Relaxed surfaces of Rb3BaNi2Ir2O12 (R3m)

Miller indices refer to the conventional cell with roughly a = 5.8 Å, c = 28.3 Å. A slab's termination, or an adsorbate's site, needn't be the most stable one. Unless it was free, the lattice is the bulk crystal's, which may come from another functional.

A (10-11) slab (3 Ba, 6 Ir, 6 Ni, 36 O and 9 Rb atoms, net moment 17 μB), relaxed in r2SCAN with the first 20 atoms held:
60
Lattice="5.8295 0 0 -2.9148 9.4651 0 0 0 30.1355" pbc="T T F"
Ni 2.915 0.876 12.918
Rb 0 6.774 13.562
O 2.915 7.03 13.804
O 1.384 0.005 13.974
O 4.446 0.005 13.974
Ba 0 2.538 14.328
O 2.915 2.285 14.43
O 1.678 4.716 14.919
O 4.152 4.716 14.919
Ir 2.915 8.629 14.938
Ni 2.915 6.076 15.399
Ir 2.915 3.528 15.859
O -1.702 7.404 15.87
O 1.702 7.404 15.87
O 0 0.431 16.332
Rb 2.915 0.105 16.477
O 1.505 2.719 16.832
O 4.324 2.719 16.832
O 2.915 5.097 17.027
Rb 0 5.475 17.217
Rb 2.915 5.824 8.513
O 0 6.122 8.704
O -1.31 8.603 8.748
O 1.31 8.603 8.748
Ni 2.915 9.317 8.727
O 0 1.514 9.377
Ba 2.915 1.687 9.549
Ir 0 7.718 9.838
O 1.259 3.854 9.896
O 4.57 3.854 9.896
Ni 0 5.206 10.318
O -1.233 6.542 10.771
O 1.233 6.542 10.771
Ir 0 2.714 10.889
O 0 9.046 11.213
Rb 2.915 8.649 11.64
O 1.41 1.854 11.839
O 4.42 1.854 11.839
O 0 4.288 12.003
Rb 2.915 4.619 12.262
Ni 0 1.774 17.879
Rb 2.915 7.675 18.534
O 0 7.925 18.807
O 1.555 0.889 18.954
O 4.275 0.889 18.954
Ba 2.915 3.423 19.252
O 0 3.134 19.415
Ir 2.915 0.051 19.943
O -1.212 5.627 19.883
O 1.212 5.627 19.883
Ni 0 6.961 20.395
Ir 0 4.387 20.864
O -1.228 8.287 20.86
O 1.228 8.287 20.86
O 2.915 1.179 21.331
O 1.428 3.658 21.643
O 4.402 3.658 21.643
Rb 0 1.002 21.672
O 0 5.978 21.99
Rb 2.915 6.239 22.206

A (10-11) slab (3 Ba, 6 Ir, 6 Ni, 36 O and 9 Rb atoms, net moment 18.9 μB), relaxed in r2SCAN with the first 22 atoms held:
60
Lattice="5.8295 0 0 -2.9148 9.4651 0 0 0 30.1598" pbc="T T F"
Ni 2.915 9.444 12.274
Rb 2.915 5.877 12.918
O 0 6.133 13.159
O -1.384 8.572 13.329
O 1.384 8.572 13.329
Ba 2.915 1.641 13.683
O 0 1.387 13.785
O 1.237 3.819 14.274
O 4.592 3.819 14.274
Ir 0 7.731 14.293
Ni 0 5.178 14.754
Ir 0 2.63 15.215
O -1.212 6.506 15.226
O 1.212 6.506 15.226
O 0 8.998 15.688
Rb 2.915 8.673 15.833
O 1.409 1.821 16.188
O 4.42 1.821 16.188
O 0 4.2 16.383
Rb 2.915 4.577 16.573
Ni 2.915 0.876 17.242
Rb 0 6.774 17.886
Rb 0 5.063 7.915
O 2.915 5.212 8.113
O -1.528 7.578 8.385
O 1.528 7.578 8.385
O 2.915 0.535 8.91
Ba 0 0.74 8.913
Ir 2.915 6.836 9.221
O 1.659 2.914 9.276
O 4.17 2.914 9.276
Ni 2.915 4.278 9.72
O -1.72 5.595 10.199
O 1.72 5.595 10.199
Ir 2.915 1.763 10.258
O 2.915 8.15 10.627
Rb 0 7.787 10.853
O 1.497 0.971 11.254
O 4.332 0.971 11.254
O 2.915 3.363 11.381
Rb 0 3.705 11.608
O 2.915 6.975 18.147
O 1.374 0.011 18.379
O 4.455 0.011 18.379
Ba 0 2.582 18.443
O 2.915 2.213 18.867
O 1.656 4.647 19.304
O 4.174 4.647 19.304
Ir 2.915 8.548 19.287
Ni 2.915 6.009 19.762
O -1.687 7.336 20.221
O 1.687 7.336 20.221
Ir 2.915 3.478 20.261
O 0 0.238 20.873
Rb 0 9.455 21.007
Ni 0 1.908 21.39
O 1.582 2.615 21.389
O 4.248 2.615 21.389
O 2.915 5.039 21.375
Rb 0 5.454 21.59

A (10-10) slab (7 Ba, 14 Ir, 14 Ni, 84 O and 21 Rb atoms, net moment 46.1 μB), relaxed in r2SCAN with the first 56 atoms held:
140
Lattice="5.8295 0 0 0 27.943 0 0 0 29.3627" pbc="T T F"
O 1.678 12.716 12.284
O 4.152 12.716 12.284
O 0 3.402 12.744
O 0 8.247 12.913
Rb 2.915 3.739 12.999
Rb 2.915 7.901 12.999
Ir 2.915 11.379 12.999
Ni 2.915 13.968 12.999
Ir 2.915 16.562 12.999
Ba 2.915 19.992 12.999
Rb 2.915 24.297 12.999
Ni 2.915 27.921 12.999
O 0 19.724 13.054
O 0 24.506 13.281
O 1.702 15.191 13.699
O 4.127 15.191 13.699
O 1.505 10.41 13.812
O 4.324 10.41 13.812
O 1.384 26.876 13.882
O 4.446 26.876 13.882
O 1.237 22.03 13.967
O 4.592 22.03 13.967
O 2.915 12.716 14.427
O 2.915 17.562 14.596
O 2.915 1.096 14.737
Ba 0 1.363 14.681
Rb 0 5.668 14.681
Ni 0 9.292 14.681
Rb 0 13.053 14.681
Rb 0 17.216 14.681
Ir 0 20.693 14.681
Ni 0 23.283 14.681
Ir 0 25.877 14.681
O 2.915 5.877 14.964
O 1.212 24.506 15.381
O 4.617 24.506 15.381
O 1.409 19.724 15.495
O 4.42 19.724 15.495
O 1.678 3.402 15.65
O 4.152 3.402 15.65
O 1.531 8.247 15.565
O 4.298 8.247 15.565
O 0 22.03 16.11
O 0 26.876 16.279
Ir 2.915 2.065 16.364
Ni 2.915 4.654 16.364
Ir 2.915 7.248 16.364
O 0 10.41 16.42
Ba 2.915 10.677 16.364
Rb 2.915 14.982 16.364
Ni 2.915 18.607 16.364
Rb 2.915 22.368 16.364
Rb 2.915 26.53 16.364
O 0 15.191 16.647
O 1.702 5.877 17.064
O 4.127 5.877 17.064
Rb 0 24.145 7.915
O 2.915 19.499 8.039
O 2.915 24.351 8.124
Ba 0 19.972 8.219
O 1.6 26.821 8.621
O 4.23 26.821 8.621
Ni 0 27.571 8.635
O 1.66 21.849 8.842
O 4.169 21.849 8.842
Ni 2.915 23.113 9.543
Ir 2.915 25.701 9.514
O 0 1.165 9.579
Rb 2.915 5.561 9.626
Ir 2.915 20.502 9.593
Ba 2.915 1.218 9.801
O 0 5.932 9.883
O 1.692 24.355 10.235
O 4.138 24.355 10.235
O 1.272 8.4 10.321
O 4.557 8.4 10.321
Ni 2.915 8.978 10.336
O 1.432 19.534 10.375
O 4.397 19.534 10.375
O 1.253 3.403 10.569
O 4.576 3.403 10.569
O 2.915 21.889 10.999
O 2.915 26.785 11.087
O 2.915 10.512 11.241
Ir 0 2.106 11.302
Ni 0 4.666 11.28
Ir 0 7.255 11.292
Rb 0 22.328 11.341
Rb 0 15.025 11.386
Rb 0 26.406 11.399
Ba 0 10.682 11.481
Ni 0 18.662 11.495
O 2.915 15.189 11.599
O 1.229 5.88 11.97
O 4.601 5.88 11.97
O 1.413 1.061 12.061
O 4.417 1.061 12.061
O 1.499 17.536 12.22
O 4.331 17.536 12.22
O 1.461 1.114 17.108
O 4.369 1.114 17.108
O 1.388 17.572 17.246
O 4.442 17.572 17.246
O 1.214 12.769 17.33
O 4.616 12.769 17.33
O 2.915 3.41 17.76
O 2.915 8.154 17.916
Ni 0 27.862 17.891
Rb 0 3.685 18.03
Ba 0 20.019 18.038
Ir 0 11.382 18.079
Ni 0 13.995 18.065
Ir 0 16.58 18.052
O 2.915 19.836 18.139
Rb 0 24.375 18.055
Rb 0 7.901 18.235
O 2.915 24.71 18.343
O 1.426 10.522 18.716
O 4.403 10.522 18.716
O 1.225 15.223 18.755
O 4.605 15.223 18.755
O 1.708 22.256 19.021
O 4.121 22.256 19.021
O 1.45 27.03 18.973
O 4.379 27.03 18.973
O 0 12.745 19.469
O 0 17.539 19.58
Rb 2.915 12.988 19.734
Ir 2.915 26.135 19.721
Ir 2.915 20.866 19.771
Ni 2.915 23.505 19.753
Rb 2.915 17.336 19.901
O 1.487 20.017 20.416
O 4.342 20.017 20.416
O 1.714 24.748 20.458
O 4.115 24.748 20.458
O 2.915 22.246 21.153
O 2.915 27.129 21.245
Rb 0 22.448 21.399
Rb 0 26.741 21.505

A (10-14) slab (3 Ba, 6 Ir, 6 Ni, 36 O and 9 Rb atoms, net moment 20.8 μB), relaxed in r2SCAN with the first 24 atoms held:
60
Lattice="5.8295 0 0 0 11.4921 0 0 0 29.5796" pbc="T T F"
O 2.915 2.608 12.594
Rb 0 3.031 12.602
Rb 2.915 5.58 12.836
O 0 5.915 12.943
Ir 0 7.846 13.275
O 1.505 0.379 13.446
O 4.324 0.379 13.446
O 0 9.592 13.984
Rb 2.915 9.361 14.256
O 1.212 7.145 14.645
O 4.617 7.145 14.645
Ni 0 5.744 14.794
Ni 0 11.474 14.805
O 1.237 4.31 14.949
O 4.592 4.31 14.949
Ba 2.915 2.09 15.358
O 0 1.906 15.559
O 1.531 11.145 16.134
O 4.298 11.145 16.134
Ir 0 3.645 16.311
O 0 5.565 16.686
Rb 2.915 5.988 16.694
Rb 0 8.537 16.928
O 2.915 8.872 17.035
O 1.498 5.287 8.151
O 4.331 5.287 8.151
Rb 0 2.774 8.692
O 2.915 3.048 8.84
Ir 2.915 4.991 9.152
O 2.915 6.809 9.942
Rb 0 6.487 10.128
O 1.726 4.228 10.583
O 4.104 4.228 10.583
Ni 2.915 2.827 10.682
O 1.669 1.361 10.827
O 4.161 1.361 10.827
Ni 2.915 8.353 11.038
O 2.915 10.417 11.435
Ba 0 10.743 11.466
O 1.311 8.267 11.948
O 4.519 8.267 11.948
Ir 2.915 0.704 12.176
Ir 2.915 10.795 17.393
O 1.321 3.304 17.654
O 4.509 3.304 17.654
O 2.915 1.105 18.084
Rb 0 0.781 18.428
Ni 2.915 3.068 18.555
O 1.702 10.084 18.765
O 4.127 10.084 18.765
Ni 2.915 8.662 18.895
O 1.706 7.215 19.005
O 4.124 7.215 19.005
Ba 0 5.173 19.319
O 2.915 4.647 19.649
Ir 2.915 6.498 20.446
O 2.915 8.41 20.768
Rb 0 8.82 20.876
O 1.471 6.139 21.409
O 4.358 6.139 21.409

A (02-21) slab (5 Ba, 10 Ir, 10 Ni, 60 O and 15 Rb atoms, net moment 34.1 μB), relaxed in r2SCAN with the first 41 atoms held:
100
Lattice="5.8295 0 0 -2.9148 18.7045 0 0 0 29.8963" pbc="T T F"
Ni 2.915 13.458 12.436
Ir 2.915 16.041 12.669
O -1.505 9.84 12.926
O 1.505 9.84 12.926
O 2.915 0.481 13.009
Ba 0 0.752 12.978
O -1.702 14.613 13.243
O 1.702 14.613 13.243
Rb 0 5.039 13.365
O 2.915 5.222 13.666
Ni 0 8.649 13.691
O 2.915 12.082 13.746
Rb 0 12.395 14.03
O 1.678 2.695 14.126
O 4.152 2.695 14.126
Rb 0 16.54 14.404
O 2.915 16.892 14.351
O 1.531 7.529 14.478
O 4.298 7.529 14.478
Ir 2.915 1.299 14.717
Ni 2.915 3.878 14.95
Ir 2.915 6.462 15.184
O 1.505 0.261 15.44
O 4.324 0.261 15.44
O 0 9.606 15.523
Ba 2.915 9.877 15.492
O 1.702 5.033 15.757
O 4.127 5.033 15.757
Rb 2.915 14.164 15.879
O 0 14.347 16.18
Ni 2.915 17.774 16.205
O 2.915 2.502 16.26
Rb 0 2.816 16.544
O -1.237 11.82 16.64
O 1.237 11.82 16.64
Rb 0 6.961 16.918
O 2.915 7.313 16.865
O -1.384 16.654 16.992
O 1.384 16.654 16.992
Ir 0 10.424 17.231
Ni 0 13.003 17.464
O 0 0.733 7.999
Ba 2.915 1.181 8.224
Rb 2.915 5.356 8.3
O 0 5.556 8.528
O 1.255 2.997 9.015
O 4.575 2.997 9.015
O 1.308 7.973 9.231
O 4.522 7.973 9.231
Ni 2.915 8.691 9.323
Ir 0 1.587 9.639
Ni 0 4.194 9.828
Ir 0 6.778 10.031
O 1.481 0.549 10.33
O 4.348 0.549 10.33
O 2.915 10.11 10.436
O 1.223 5.369 10.627
O 4.607 5.369 10.627
Ba 0 10.21 10.65
Rb 0 14.628 10.916
O 0 2.84 11.165
O 2.915 14.801 11.154
Ni 0 18.269 11.36
Rb 2.915 3.238 11.541
O -1.659 12.267 11.597
O 1.659 12.267 11.597
O 0 7.717 11.695
Rb 2.915 7.295 11.972
O -1.501 17.083 11.981
O 1.501 17.083 11.981
Ir 2.915 10.918 12.219
Ir 0 15.586 17.703
O -1.452 9.411 17.889
O 1.452 9.411 17.889
Ba 2.915 0.315 17.992
O 0 0.121 18.074
O -1.224 14.162 18.269
O 1.224 14.162 18.269
Rb 2.915 4.656 18.405
Ni 2.915 8.149 18.559
O 0 4.958 18.721
O 0 11.637 18.743
Rb 2.915 11.903 19.04
O 1.207 2.451 19.173
O 4.623 2.451 19.173
O 0 16.377 19.323
O 1.463 7.213 19.556
O 4.366 7.213 19.556
Rb 2.915 16.179 19.605
Ir 0 0.999 19.793
Ni 0 3.63 20.015
Ir 0 6.252 20.221
O 1.427 0.093 20.358
O 4.402 0.093 20.358
O 1.201 4.804 20.83
O 4.629 4.804 20.83
O 0 2.247 21.296
Rb 2.915 2.428 21.557
O 0 7.102 21.83
Rb 2.915 6.695 22.051
